Relaxed point defects in V6SiGe (Pm-3)

Each is one defect in a periodic cell, named by the atoms that it adds and removes. Nearby atoms may have rearranged, and its site needn't be the most stable one. Unless it was free, the lattice is the bulk crystal's, which may come from another functional.

One V vacancy (Ge8Si8V47, net moment 2.8 μB), relaxed in r2SCAN:
63
Lattice="9.4111 0 0 0 9.4111 0 0 0 9.4111" pbc="T T T"
Si 4.679 0 0.025
V 7.044 1.134 0.014
V 7.071 3.543 0.008
V 2.364 3.552 0.003
Si 4.72 4.706 0.008
V 2.364 5.86 0.003
V 7.071 5.868 0.008
V 7.044 8.277 0.014
V 0.011 2.388 1.136
V 0.011 7.023 1.136
V 4.719 2.346 1.165
V 4.719 7.065 1.165
V 3.411 0 2.353
V 5.869 0 2.353
V 8.455 0 2.353
Ge 7.084 2.334 2.353
Ge 2.363 2.378 2.353
V 1.163 4.706 2.353
V 3.565 4.706 2.353
V 5.874 4.706 2.353
V 8.269 4.706 2.353
Ge 2.363 7.033 2.353
Ge 7.084 7.077 2.353
V 4.719 2.346 3.54
V 4.719 7.065 3.54
V 0.011 2.388 3.57
V 0.011 7.023 3.57
Si 4.679 0 4.681
V 7.044 1.134 4.691
V 2.342 1.157 4.721
V 7.071 3.543 4.697
V 2.364 3.552 4.702
Si 0 4.706 4.709
Si 4.72 4.706 4.698
V 2.364 5.86 4.702
V 7.071 5.868 4.697
V 2.342 8.254 4.721
V 7.044 8.277 4.691
Si 9.386 0 4.783
V 4.691 2.346 5.834
V 4.691 7.066 5.834
V 9.398 2.356 5.852
V 9.398 7.055 5.852
V 1.152 0 7.058
V 3.555 0 7.058
V 5.826 0 7.058
V 8.238 0 7.058
Ge 7.039 2.348 7.058
Ge 2.353 2.354 7.058
V 1.152 4.706 7.058
V 3.572 4.706 7.058
V 5.85 4.706 7.058
V 8.25 4.706 7.058
Ge 2.353 7.057 7.058
Ge 7.039 7.064 7.058
V 4.691 2.346 8.282
V 9.398 2.356 8.265
V 4.691 7.066 8.282
V 9.398 7.055 8.265
Si 9.386 0 9.334
V 2.342 1.157 9.395
Si 0 4.706 9.407
V 2.342 8.254 9.395

One Ge vacancy (Ge7Si8V48, net moment 1 μB), relaxed in r2SCAN:
63
Lattice="9.4111 0 0 0 9.4111 0 0 0 9.4111" pbc="T T T"
Si 4.715 0.02 0.014
V 2.381 1.198 0.02
V 2.381 3.507 0.02
Si 4.715 4.686 0.014
V 2.369 5.84 0.019
V 7.06 5.829 0.02
V 2.369 8.277 0.019
V 7.06 8.288 0.02
V 0 7.058 1.148
V 0.04 2.353 1.166
V 4.701 7.058 1.159
V 4.697 2.353 1.279
V 1.203 0.029 2.339
V 8.254 0.009 2.334
Ge 7.109 2.353 2.347
V 1.203 4.677 2.339
V 8.254 4.696 2.334
Ge 2.339 7.058 2.345
V 5.872 0.015 2.359
V 2.426 2.353 2.386
V 3.543 4.745 2.372
V 5.872 4.691 2.359
Ge 7.05 7.058 2.353
V 3.543 9.372 2.372
V 0.071 2.353 3.508
V 4.701 7.058 3.544
V 9.404 7.058 3.543
V 7.086 1.148 4.696
V 2.316 1.152 4.707
V 2.316 3.554 4.707
V 7.086 3.557 4.696
Si 9.407 4.709 4.702
Si 4.706 4.78 4.731
V 7.065 5.846 4.709
V 2.347 5.867 4.699
V 2.347 8.25 4.699
V 7.065 8.271 4.709
Si 4.706 9.337 4.731
Si 9.407 9.407 4.702
V 4.686 2.353 5.63
V 0.015 2.353 5.852
V 0.007 7.058 5.858
V 4.71 7.058 5.872
V 1.169 0.015 7.044
Ge 2.38 2.353 7.046
Ge 7.046 2.353 7.03
V 1.169 4.691 7.044
V 3.571 0.013 7.064
V 5.842 0.014 7.06
V 8.265 0.008 7.051
V 3.571 4.693 7.064
V 5.842 4.692 7.06
V 8.265 4.698 7.051
Ge 2.361 7.058 7.075
Ge 7.061 7.058 7.076
V 0.026 2.353 8.245
V 4.705 2.353 8.233
V 0.011 7.058 8.276
V 4.703 7.058 8.289
Si 0.006 0.003 9.397
V 7.058 1.174 9.398
V 7.058 3.532 9.398
Si 0.006 4.702 9.397

One Si vacancy (Ge8Si7V48, net moment 0.9 μB), relaxed in r2SCAN:
63
Lattice="9.4111 0 0 0 9.4111 0 0 0 9.4111" pbc="T T T"
Si 4.705 0.008 0.008
V 2.362 1.12 0.01
V 7.049 1.12 0.01
V 2.348 3.551 0.016
V 7.063 3.551 0.016
Si 0 4.616 0.015
V 0 7.024 1.013
V 4.705 2.357 1.143
V 4.705 7.051 1.134
V 0 2.342 1.161
V 3.541 4.702 2.337
V 5.87 4.702 2.337
Ge 2.336 7.046 2.341
Ge 7.074 7.046 2.341
V 3.533 9.392 2.336
V 5.877 9.392 2.336
Ge 2.352 2.345 2.367
Ge 7.058 2.345 2.367
V 1.119 4.71 2.368
V 8.291 4.71 2.368
V 1.126 9.379 2.358
V 8.285 9.379 2.358
V 4.705 2.344 3.548
V 4.705 7.059 3.541
V 0 2.33 3.561
V 0 7.056 3.557
V 2.343 1.121 4.717
V 7.068 1.121 4.717
V 2.346 3.56 4.715
V 7.065 3.56 4.715
Si 0 4.722 4.735
Si 4.705 4.703 4.69
V 2.345 5.862 4.7
V 7.066 5.862 4.7
V 2.347 8.253 4.699
V 7.064 8.253 4.699
Si 0 9.377 4.713
Si 4.705 9.401 4.693
V 4.705 2.346 5.845
V 4.705 7.049 5.844
V 0 2.34 5.867
V 0 7.068 6.032
V 1.163 0.024 7.025
V 8.248 0.024 7.025
V 3.548 4.701 7.047
V 5.862 4.701 7.047
Ge 2.382 7.053 7.044
Ge 7.028 7.053 7.044
Ge 2.356 2.356 7.061
Ge 7.055 2.356 7.061
V 1.147 4.691 7.061
V 8.264 4.691 7.061
V 3.553 9.406 7.065
V 5.858 9.406 7.065
V 0 2.305 8.276
V 4.705 2.364 8.274
V 4.705 7.053 8.255
Si 4.705 4.71 9.41
V 2.352 5.84 9.401
V 7.059 5.84 9.401
V 2.426 8.246 9.396
V 6.984 8.246 9.396
V 0 9.372 9.387
